Relaxed surfaces of ReNb2Ni9 (C2/m)

Miller indices refer to the conventional cell with roughly a = 8.2 Å, b = 3.6 Å, c = 10.7 Å, beta = 116.0°. A slab's termination, or an adsorbate's site, needn't be the most stable one. Unless it was free, the lattice is the bulk crystal's, which may come from another functional.

A (31-3) slab (10 Nb, 45 Ni and 5 Re atoms), relaxed in r2SCAN:
60
Lattice="6.7682 0 0 2.1484 10.0468 0 0 0 23.2186" pbc="T T F"
Ni 3.929 4.443 7.407
Nb 2.021 6.105 7.449
Ni 6.898 7.818 7.405
Ni 5.305 0.189 7.532
Ni 1.006 1.05 7.504
Ni 3.371 1.868 7.477
Nb 5.796 2.72 7.465
Ni 1.525 3.543 7.468
Ni 6.315 5.305 7.462
Ni 4.503 6.992 7.452
Ni 2.605 8.673 7.504
Re 5.024 9.43 7.604
Re 0.018 0.02 9.476
Ni 7.291 2.472 9.541
Nb 2.986 3.369 9.457
Ni 5.409 4.17 9.521
Ni 7.841 5.029 9.477
Ni 3.49 5.87 9.514
Nb 5.961 6.718 9.462
Ni 8.382 7.57 9.513
Ni 4.024 8.404 9.54
Ni 2.434 0.807 9.585
Ni 4.909 1.658 9.552
Ni 6.486 9.248 9.571
Re 3.91 0.611 11.609
Ni 6.349 1.412 11.608
Ni 2.021 2.245 11.64
Ni 4.437 3.089 11.611
Nb 6.888 3.964 11.6
Ni 2.554 4.788 11.612
Ni 4.985 5.634 11.609
Ni 7.415 6.481 11.606
Nb 3.081 7.305 11.619
Ni 5.532 8.18 11.607
Ni 7.948 9.024 11.578
Ni 3.62 9.857 11.611
Ni 5.387 0.415 13.634
Ni 3.483 2.021 13.648
Re 1.034 1.202 13.742
Ni 5.945 2.865 13.678
Ni 1.587 3.699 13.706
Ni 6.479 5.399 13.705
Ni 2.129 6.24 13.741
Ni 4.561 7.099 13.698
Ni 2.678 8.797 13.678
Ni 5.06 9.611 13.667
Nb 4.008 4.551 13.756
Nb 6.983 7.9 13.761
Re 4.945 1.839 15.614
Ni 0.047 0.172 15.714
Ni 2.515 1.033 15.687
Ni 0.596 2.596 15.714
Ni 6.598 9.401 15.741
Ni 3.071 3.451 15.813
Ni 5.466 4.277 15.767
Nb 1.18 5.164 15.77
Ni 3.655 5.964 15.756
Ni 6.04 6.826 15.812
Ni 1.676 7.726 15.75
Nb 4.173 8.549 15.754

A (31-3) slab with H2O added as an adsorbate (2 H, 10 Nb, 45 Ni, 1 O and 5 Re atoms), relaxed in r2SCAN with the first 36 atoms held:
63
Lattice="6.7682 0 0 2.1484 10.0468 0 0 0 23.2186" pbc="T T F"
Ni 3.371 1.868 6.227
Nb 5.796 2.72 6.215
Ni 1.525 3.543 6.218
Ni 3.929 4.443 6.157
Ni 6.315 5.305 6.212
Nb 2.021 6.105 6.199
Ni 4.503 6.992 6.202
Ni 6.898 7.818 6.155
Ni 5.305 0.189 6.282
Ni 1.006 1.05 6.254
Ni 2.605 8.673 6.254
Re 5.024 9.43 6.354
Re 0.018 0.02 8.226
Nb 2.986 3.369 8.207
Ni 7.841 5.029 8.227
Nb 5.961 6.718 8.212
Ni 2.434 0.807 8.335
Ni 4.909 1.658 8.302
Ni 7.291 2.472 8.291
Ni 5.409 4.17 8.271
Ni 3.49 5.87 8.264
Ni 8.382 7.57 8.263
Ni 4.024 8.404 8.29
Ni 6.486 9.248 8.321
Nb 6.888 3.964 10.35
Ni 7.948 9.024 10.328
Re 3.91 0.611 10.359
Ni 6.349 1.412 10.358
Ni 2.021 2.245 10.39
Ni 4.437 3.089 10.361
Ni 2.554 4.788 10.362
Ni 4.985 5.634 10.359
Ni 7.415 6.481 10.356
Nb 3.081 7.305 10.369
Ni 5.532 8.18 10.357
Ni 3.62 9.857 10.361
Ni 5.384 0.414 12.381
Ni 3.483 2.021 12.395
Ni 5.947 2.864 12.428
Ni 2.685 8.795 12.433
Ni 5.056 9.607 12.424
Re 1.037 1.196 12.482
Ni 1.588 3.696 12.455
Nb 4.009 4.553 12.504
Ni 6.477 5.396 12.453
Ni 2.127 6.24 12.491
Ni 4.557 7.102 12.451
Nb 6.979 7.9 12.496
Ni 2.521 1.033 14.42
Re 4.943 1.837 14.366
Ni 0.038 0.168 14.451
Ni 0.594 2.591 14.464
Ni 5.464 4.272 14.517
Nb 1.172 5.153 14.515
Ni 3.649 5.963 14.5
Ni 6.043 6.825 14.547
Ni 1.671 7.721 14.49
Ni 6.599 9.4 14.472
Ni 3.065 3.447 14.563
Nb 4.158 8.538 14.61
O 4.281 8.784 16.873
H 4.01 9.7 17.037
H 5.228 8.736 17.074

A (31-3) slab with NH3 added as an adsorbate (3 H, 1 N, 10 Nb, 45 Ni and 5 Re atoms), relaxed in r2SCAN with the first 36 atoms held:
64
Lattice="6.7682 0 0 2.1484 10.0468 0 0 0 23.2186" pbc="T T F"
Ni 3.371 1.868 6.227
Nb 5.796 2.72 6.215
Ni 1.525 3.543 6.218
Ni 3.929 4.443 6.157
Ni 6.315 5.305 6.212
Nb 2.021 6.105 6.199
Ni 4.503 6.992 6.202
Ni 6.898 7.818 6.155
Ni 5.305 0.189 6.282
Ni 1.006 1.05 6.254
Ni 2.605 8.673 6.254
Re 5.024 9.43 6.354
Re 0.018 0.02 8.226
Nb 2.986 3.369 8.207
Ni 7.841 5.029 8.227
Nb 5.961 6.718 8.212
Ni 2.434 0.807 8.335
Ni 4.909 1.658 8.302
Ni 7.291 2.472 8.291
Ni 5.409 4.17 8.271
Ni 3.49 5.87 8.264
Ni 8.382 7.57 8.263
Ni 4.024 8.404 8.29
Ni 6.486 9.248 8.321
Nb 6.888 3.964 10.35
Ni 7.948 9.024 10.328
Re 3.91 0.611 10.359
Ni 6.349 1.412 10.358
Ni 2.021 2.245 10.39
Ni 4.437 3.089 10.361
Ni 2.554 4.788 10.362
Ni 4.985 5.634 10.359
Ni 7.415 6.481 10.356
Nb 3.081 7.305 10.369
Ni 5.532 8.18 10.357
Ni 3.62 9.857 10.361
Ni 5.389 0.411 12.385
Ni 3.481 2.018 12.397
Ni 5.943 2.862 12.425
Ni 4.557 7.098 12.445
Ni 2.677 8.796 12.429
Ni 5.064 9.611 12.415
Re 1.036 1.203 12.491
Ni 1.583 3.7 12.459
Nb 4.006 4.554 12.488
Ni 6.485 5.393 12.459
Ni 2.124 6.232 12.488
Nb 6.985 7.889 12.5
Ni 2.516 1.03 14.438
Re 4.941 1.831 14.365
Ni 0.047 0.167 14.469
Ni 0.583 2.595 14.453
Ni 3.076 3.45 14.535
Ni 5.464 4.271 14.496
Ni 3.653 5.968 14.494
Ni 6.031 6.82 14.542
Ni 1.682 7.721 14.491
Nb 4.174 8.548 14.5
Ni 6.599 9.395 14.49
Nb 1.186 5.169 14.652
N 1.099 5.053 16.953
H 7.258 4.292 17.237
H 2.026 4.885 17.332
H 7.507 5.921 17.336

A (31-3) slab with NH3 added as an adsorbate (3 H, 1 N, 10 Nb, 45 Ni and 5 Re atoms), relaxed in r2SCAN with the first 36 atoms held:
64
Lattice="6.7682 0 0 2.1484 10.0468 0 0 0 23.2186" pbc="T T F"
Ni 3.371 1.868 6.227
Nb 5.796 2.72 6.215
Ni 1.525 3.543 6.218
Ni 3.929 4.443 6.157
Ni 6.315 5.305 6.212
Nb 2.021 6.105 6.199
Ni 4.503 6.992 6.202
Ni 6.898 7.818 6.155
Ni 5.305 0.189 6.282
Ni 1.006 1.05 6.254
Ni 2.605 8.673 6.254
Re 5.024 9.43 6.354
Re 0.018 0.02 8.226
Nb 2.986 3.369 8.207
Ni 7.841 5.029 8.227
Nb 5.961 6.718 8.212
Ni 2.434 0.807 8.335
Ni 4.909 1.658 8.302
Ni 7.291 2.472 8.291
Ni 5.409 4.17 8.271
Ni 3.49 5.87 8.264
Ni 8.382 7.57 8.263
Ni 4.024 8.404 8.29
Ni 6.486 9.248 8.321
Nb 6.888 3.964 10.35
Ni 7.948 9.024 10.328
Re 3.91 0.611 10.359
Ni 6.349 1.412 10.358
Ni 2.021 2.245 10.39
Ni 4.437 3.089 10.361
Ni 2.554 4.788 10.362
Ni 4.985 5.634 10.359
Ni 7.415 6.481 10.356
Nb 3.081 7.305 10.369
Ni 5.532 8.18 10.357
Ni 3.62 9.857 10.361
Ni 5.381 0.428 12.395
Ni 3.493 2.017 12.408
Ni 1.58 3.695 12.449
Ni 4.563 7.094 12.443
Ni 2.675 8.791 12.422
Ni 5.063 9.611 12.413
Re 1.031 1.206 12.473
Ni 5.932 2.847 12.453
Nb 4.011 4.544 12.49
Ni 6.477 5.393 12.454
Ni 2.133 6.24 12.491
Nb 6.985 7.898 12.504
Ni 0.053 0.161 14.439
Ni 2.501 1.007 14.429
Ni 0.605 2.598 14.446
Re 4.935 1.828 14.492
Ni 3.052 3.445 14.526
Ni 5.474 4.283 14.496
Nb 1.18 5.161 14.518
Ni 3.651 5.957 14.505
Ni 1.67 7.715 14.503
Nb 4.159 8.532 14.492
Ni 6.586 9.373 14.48
Ni 6.034 6.814 14.562
N 4.963 1.768 16.72
H 5.912 1.61 17.039
H 4.369 1.021 17.062
H 4.633 2.653 17.088

A (113) slab (10 Nb, 45 Ni and 5 Re atoms), relaxed in r2SCAN:
60
Lattice="4.4742 0 0 0.0652 15.1861 0 0 0 23.2098" pbc="T T F"
Ni 4.314 0.042 7.408
Ni 4.381 10.083 7.401
Ni 2.131 11.339 7.437
Nb 4.355 12.672 7.427
Ni 2.134 14 7.449
Ni 2.052 1.272 7.476
Nb 4.268 2.565 7.467
Ni 2.069 3.906 7.524
Ni 4.323 5.141 7.482
Ni 2.105 6.363 7.523
Ni 2.125 8.835 7.453
Re 4.332 7.634 7.597
Nb 2.871 0.034 9.46
Ni 2.85 2.617 9.526
Re 2.924 5.084 9.477
Ni 0.678 6.316 9.546
Ni 0.678 8.846 9.538
Nb 2.935 10.135 9.452
Ni 0.666 11.414 9.5
Ni 2.924 12.678 9.462
Ni 0.665 13.938 9.5
Ni 0.603 1.341 9.562
Ni 0.636 3.831 9.567
Ni 2.938 7.555 9.552
Ni 1.383 0.063 11.62
Ni 3.662 1.305 11.624
Re 1.441 2.541 11.605
Ni 3.694 3.778 11.586
Ni 1.499 5.02 11.589
Ni 3.707 6.283 11.595
Nb 1.47 7.59 11.645
Ni 3.708 8.871 11.624
Ni 1.474 10.134 11.605
Ni 3.714 11.397 11.586
Nb 1.477 12.679 11.565
Ni 3.715 13.986 11.615
Ni 2.246 1.251 13.643
Ni 2.279 3.742 13.648
Re 4.432 -0.001 13.733
Ni 0.032 2.466 13.684
Nb 4.485 5.048 13.749
Ni 2.282 6.33 13.709
Ni 4.498 7.59 13.748
Ni 2.281 8.854 13.71
Ni 2.269 11.422 13.672
Ni 4.484 12.714 13.658
Ni 2.269 13.952 13.664
Nb 4.487 10.133 13.758
Re 3.089 12.635 15.613
Ni 0.813 1.176 15.686
Nb 3.088 2.517 15.743
Ni 0.83 3.81 15.734
Ni 0.843 13.905 15.687
Ni 3.099 15.127 15.728
Ni 3.042 5.04 15.802
Ni 0.813 6.268 15.761
Nb 3.067 7.596 15.783
Ni 0.816 8.929 15.773
Ni 3.041 10.185 15.809
Ni 0.822 11.433 15.757

A (113) slab with H2O added as an adsorbate (2 H, 20 Nb, 90 Ni, 1 O and 10 Re atoms), relaxed in r2SCAN with the first 72 atoms held:
123
Lattice="8.9485 0 0 0.0652 15.1861 0 0 0 23.2098" pbc="T T F"
Ni 4.314 0.042 6.158
Ni 8.788 0.042 6.158
Ni 2.052 1.272 6.226
Ni 6.527 1.272 6.226
Nb 4.268 2.565 6.217
Nb 8.742 2.565 6.217
Ni 4.323 5.141 6.232
Ni 8.797 5.141 6.232
Ni 2.125 8.835 6.203
Ni 6.599 8.835 6.203
Ni 4.381 10.083 6.151
Ni 8.855 10.083 6.151
Ni 2.131 11.339 6.187
Ni 6.606 11.339 6.187
Nb 4.355 12.672 6.177
Nb 8.829 12.672 6.177
Ni 2.134 14 6.199
Ni 6.608 14 6.199
Ni 2.069 3.906 6.274
Ni 6.543 3.906 6.274
Ni 2.105 6.363 6.273
Ni 6.579 6.363 6.273
Re 4.332 7.634 6.347
Re 8.806 7.634 6.347
Nb 2.871 0.034 8.21
Nb 7.346 0.034 8.21
Re 2.924 5.084 8.227
Re 7.399 5.084 8.227
Nb 2.935 10.135 8.202
Nb 7.409 10.135 8.202
Ni 0.666 11.414 8.25
Ni 5.141 11.414 8.25
Ni 2.924 12.678 8.212
Ni 7.398 12.678 8.212
Ni 0.603 1.341 8.312
Ni 5.077 1.341 8.312
Ni 2.85 2.617 8.276
Ni 7.324 2.617 8.276
Ni 0.636 3.831 8.317
Ni 5.11 3.831 8.317
Ni 0.678 6.316 8.296
Ni 5.152 6.316 8.296
Ni 2.938 7.555 8.302
Ni 7.412 7.555 8.302
Ni 0.678 8.846 8.288
Ni 5.152 8.846 8.288
Ni 0.665 13.938 8.25
Ni 5.14 13.938 8.25
Ni 3.694 3.778 10.336
Ni 8.168 3.778 10.336
Ni 1.499 5.02 10.339
Ni 5.973 5.02 10.339
Ni 3.707 6.283 10.345
Ni 8.181 6.283 10.345
Ni 3.714 11.397 10.336
Ni 8.188 11.397 10.336
Nb 1.477 12.679 10.315
Nb 5.951 12.679 10.315
Ni 1.383 0.063 10.37
Ni 5.857 0.063 10.37
Ni 3.662 1.305 10.374
Ni 8.136 1.305 10.374
Re 1.441 2.541 10.355
Re 5.915 2.541 10.355
Nb 1.47 7.59 10.395
Nb 5.944 7.59 10.395
Ni 3.708 8.871 10.374
Ni 8.182 8.871 10.374
Ni 1.474 10.134 10.355
Ni 5.948 10.134 10.355
Ni 3.715 13.986 10.365
Ni 8.189 13.986 10.365
Ni 2.247 1.251 12.394
Ni 6.721 1.251 12.393
Ni 0.032 2.466 12.432
Ni 4.508 2.467 12.433
Ni 2.278 3.741 12.397
Ni 6.754 3.743 12.397
Ni 2.267 11.424 12.42
Ni 6.743 11.422 12.422
Ni 4.484 12.712 12.407
Ni 8.958 12.713 12.405
Ni 2.27 13.953 12.415
Ni 6.743 13.952 12.415
Re 4.431 -0.001 12.484
Re 8.906 0 12.483
Nb 8.961 5.049 12.496
Nb 4.481 5.051 12.489
Ni 2.285 6.336 12.463
Ni 6.754 6.33 12.458
Ni 4.489 7.589 12.501
Ni 8.973 7.591 12.492
Ni 2.284 8.848 12.465
Ni 6.754 8.855 12.457
Nb 4.483 10.129 12.496
Nb 8.963 10.133 12.505
Ni 0.814 1.177 14.435
Ni 5.289 1.177 14.436
Re 3.091 12.634 14.364
Re 7.565 12.633 14.362
Ni 0.843 13.905 14.437
Ni 5.317 13.904 14.438
Nb 3.092 2.52 14.491
Nb 7.564 2.521 14.489
Ni 0.831 3.811 14.481
Ni 5.306 3.817 14.482
Ni 3.042 5.039 14.536
Ni 0.816 6.272 14.498
Ni 5.292 6.272 14.498
Nb 7.536 7.599 14.524
Ni 0.815 8.928 14.511
Ni 5.297 8.929 14.508
Ni 3.038 10.188 14.538
Ni 0.822 11.433 14.505
Ni 5.298 11.429 14.505
Ni 3.097 15.128 14.479
Ni 7.572 15.128 14.478
Ni 7.517 5.046 14.551
Nb 3.07 7.6 14.642
Ni 7.512 10.182 14.559
O 3.183 7.627 16.912
H 3.723 6.879 17.2
H 3.645 8.434 17.181

A (113) slab with NH3 added as an adsorbate (3 H, 1 N, 20 Nb, 90 Ni and 10 Re atoms), relaxed in r2SCAN with the first 72 atoms held:
124
Lattice="8.9485 0 0 0.0652 15.1861 0 0 0 23.2098" pbc="T T F"
Ni 4.314 0.042 6.158
Ni 8.788 0.042 6.158
Ni 2.052 1.272 6.226
Ni 6.527 1.272 6.226
Nb 4.268 2.565 6.217
Nb 8.742 2.565 6.217
Ni 4.323 5.141 6.232
Ni 8.797 5.141 6.232
Ni 2.125 8.835 6.203
Ni 6.599 8.835 6.203
Ni 4.381 10.083 6.151
Ni 8.855 10.083 6.151
Ni 2.131 11.339 6.187
Ni 6.606 11.339 6.187
Nb 4.355 12.672 6.177
Nb 8.829 12.672 6.177
Ni 2.134 14 6.199
Ni 6.608 14 6.199
Ni 2.069 3.906 6.274
Ni 6.543 3.906 6.274
Ni 2.105 6.363 6.273
Ni 6.579 6.363 6.273
Re 4.332 7.634 6.347
Re 8.806 7.634 6.347
Nb 2.871 0.034 8.21
Nb 7.346 0.034 8.21
Re 2.924 5.084 8.227
Re 7.399 5.084 8.227
Nb 2.935 10.135 8.202
Nb 7.409 10.135 8.202
Ni 0.666 11.414 8.25
Ni 5.141 11.414 8.25
Ni 2.924 12.678 8.212
Ni 7.398 12.678 8.212
Ni 0.603 1.341 8.312
Ni 5.077 1.341 8.312
Ni 2.85 2.617 8.276
Ni 7.324 2.617 8.276
Ni 0.636 3.831 8.317
Ni 5.11 3.831 8.317
Ni 0.678 6.316 8.296
Ni 5.152 6.316 8.296
Ni 2.938 7.555 8.302
Ni 7.412 7.555 8.302
Ni 0.678 8.846 8.288
Ni 5.152 8.846 8.288
Ni 0.665 13.938 8.25
Ni 5.14 13.938 8.25
Ni 3.694 3.778 10.336
Ni 8.168 3.778 10.336
Ni 1.499 5.02 10.339
Ni 5.973 5.02 10.339
Ni 3.707 6.283 10.345
Ni 8.181 6.283 10.345
Ni 3.714 11.397 10.336
Ni 8.188 11.397 10.336
Nb 1.477 12.679 10.315
Nb 5.951 12.679 10.315
Ni 1.383 0.063 10.37
Ni 5.857 0.063 10.37
Ni 3.662 1.305 10.374
Ni 8.136 1.305 10.374
Re 1.441 2.541 10.355
Re 5.915 2.541 10.355
Nb 1.47 7.59 10.395
Nb 5.944 7.59 10.395
Ni 3.708 8.871 10.374
Ni 8.182 8.871 10.374
Ni 1.474 10.134 10.355
Ni 5.948 10.134 10.355
Ni 3.715 13.986 10.365
Ni 8.189 13.986 10.365
Ni 2.246 1.25 12.394
Ni 6.72 1.251 12.393
Ni 0.032 2.466 12.432
Ni 4.507 2.467 12.432
Ni 2.276 3.741 12.397
Ni 6.753 3.743 12.398
Ni 2.265 11.424 12.42
Ni 6.743 11.421 12.422
Ni 4.482 12.712 12.407
Ni 8.957 12.713 12.406
Ni 2.269 13.953 12.415
Ni 6.743 13.952 12.415
Re 4.43 -0.001 12.485
Re 8.906 -0.001 12.484
Nb 8.96 5.05 12.497
Nb 4.478 5.052 12.488
Ni 2.283 6.339 12.466
Ni 6.753 6.329 12.459
Ni 4.493 7.588 12.485
Ni 8.972 7.59 12.489
Ni 2.282 8.845 12.468
Ni 6.752 8.856 12.457
Nb 4.482 10.128 12.495
Nb 8.962 10.132 12.506
Ni 0.813 1.178 14.436
Ni 5.288 1.178 14.436
Re 3.09 12.633 14.364
Re 7.563 12.633 14.362
Ni 0.842 13.904 14.438
Ni 5.316 13.903 14.438
Nb 3.091 2.521 14.489
Nb 7.562 2.521 14.488
Ni 0.828 3.813 14.483
Ni 5.305 3.818 14.481
Ni 3.039 5.038 14.533
Ni 0.809 6.276 14.497
Ni 5.286 6.277 14.501
Nb 7.534 7.6 14.523
Ni 0.81 8.926 14.511
Ni 5.289 8.922 14.512
Ni 3.035 10.188 14.532
Ni 0.82 11.432 14.507
Ni 5.297 11.428 14.502
Ni 3.096 15.128 14.48
Ni 7.571 15.127 14.478
Ni 7.513 5.047 14.554
Ni 7.509 10.181 14.561
Nb 3.083 7.6 14.67
N 2.905 7.618 16.965
H 1.941 7.509 17.263
H 3.256 8.496 17.336
H 3.448 6.857 17.362

A (113) slab with NH3 added as an adsorbate (3 H, 1 N, 20 Nb, 90 Ni and 10 Re atoms), relaxed in r2SCAN with the first 72 atoms held:
124
Lattice="8.9485 0 0 0.0652 15.1861 0 0 0 23.2098" pbc="T T F"
Ni 4.314 0.042 6.158
Ni 8.788 0.042 6.158
Ni 2.052 1.272 6.226
Ni 6.527 1.272 6.226
Nb 4.268 2.565 6.217
Nb 8.742 2.565 6.217
Ni 4.323 5.141 6.232
Ni 8.797 5.141 6.232
Ni 2.125 8.835 6.203
Ni 6.599 8.835 6.203
Ni 4.381 10.083 6.151
Ni 8.855 10.083 6.151
Ni 2.131 11.339 6.187
Ni 6.606 11.339 6.187
Nb 4.355 12.672 6.177
Nb 8.829 12.672 6.177
Ni 2.134 14 6.199
Ni 6.608 14 6.199
Ni 2.069 3.906 6.274
Ni 6.543 3.906 6.274
Ni 2.105 6.363 6.273
Ni 6.579 6.363 6.273
Re 4.332 7.634 6.347
Re 8.806 7.634 6.347
Nb 2.871 0.034 8.21
Nb 7.346 0.034 8.21
Re 2.924 5.084 8.227
Re 7.399 5.084 8.227
Nb 2.935 10.135 8.202
Nb 7.409 10.135 8.202
Ni 0.666 11.414 8.25
Ni 5.141 11.414 8.25
Ni 2.924 12.678 8.212
Ni 7.398 12.678 8.212
Ni 0.603 1.341 8.312
Ni 5.077 1.341 8.312
Ni 2.85 2.617 8.276
Ni 7.324 2.617 8.276
Ni 0.636 3.831 8.317
Ni 5.11 3.831 8.317
Ni 0.678 6.316 8.296
Ni 5.152 6.316 8.296
Ni 2.938 7.555 8.302
Ni 7.412 7.555 8.302
Ni 0.678 8.846 8.288
Ni 5.152 8.846 8.288
Ni 0.665 13.938 8.25
Ni 5.14 13.938 8.25
Ni 3.694 3.778 10.336
Ni 8.168 3.778 10.336
Ni 1.499 5.02 10.339
Ni 5.973 5.02 10.339
Ni 3.707 6.283 10.345
Ni 8.181 6.283 10.345
Ni 3.714 11.397 10.336
Ni 8.188 11.397 10.336
Nb 1.477 12.679 10.315
Nb 5.951 12.679 10.315
Ni 1.383 0.063 10.37
Ni 5.857 0.063 10.37
Ni 3.662 1.305 10.374
Ni 8.136 1.305 10.374
Re 1.441 2.541 10.355
Re 5.915 2.541 10.355
Nb 1.47 7.59 10.395
Nb 5.944 7.59 10.395
Ni 3.708 8.871 10.374
Ni 8.182 8.871 10.374
Ni 1.474 10.134 10.355
Ni 5.948 10.134 10.355
Ni 3.715 13.986 10.365
Ni 8.189 13.986 10.365
Ni 2.243 1.253 12.39
Ni 6.724 1.252 12.391
Ni 0.033 2.468 12.432
Ni 4.507 2.468 12.432
Ni 2.277 3.744 12.397
Ni 6.752 3.743 12.397
Ni 2.275 11.437 12.437
Ni 6.74 11.424 12.417
Ni 4.465 12.718 12.434
Ni 8.962 12.714 12.399
Ni 2.277 13.942 12.424
Ni 6.744 13.953 12.41
Re 8.911 0.001 12.477
Nb 4.481 5.05 12.501
Nb 8.957 5.05 12.501
Ni 2.28 6.33 12.46
Ni 6.755 6.331 12.46
Ni 4.497 7.594 12.495
Ni 8.97 7.591 12.494
Ni 2.276 8.855 12.456
Ni 6.755 8.857 12.458
Nb 4.482 10.142 12.494
Nb 8.963 10.136 12.504
Re 4.5 15.181 12.468
Ni 0.807 1.18 14.432
Ni 5.287 1.181 14.431
Re 7.556 12.637 14.356
Ni 0.821 13.906 14.429
Ni 5.329 13.913 14.425
Ni 3.094 15.146 14.446
Nb 3.088 2.519 14.49
Nb 7.557 2.52 14.49
Ni 0.827 3.811 14.485
Ni 5.301 3.813 14.485
Ni 0.811 6.271 14.511
Ni 5.285 6.271 14.511
Nb 3.067 7.599 14.53
Nb 7.537 7.6 14.528
Ni 0.809 8.929 14.519
Ni 5.29 8.933 14.517
Ni 3.033 10.169 14.523
Ni 0.8 11.43 14.498
Ni 5.31 11.433 14.489
Re 3.08 12.643 14.486
Ni 7.568 15.133 14.472
Ni 3.037 5.042 14.554
Ni 7.514 5.042 14.552
Ni 7.506 10.186 14.556
N 3.078 12.673 16.711
H 3.576 13.492 17.043
H 3.539 11.844 17.069
H 2.131 12.699 17.072
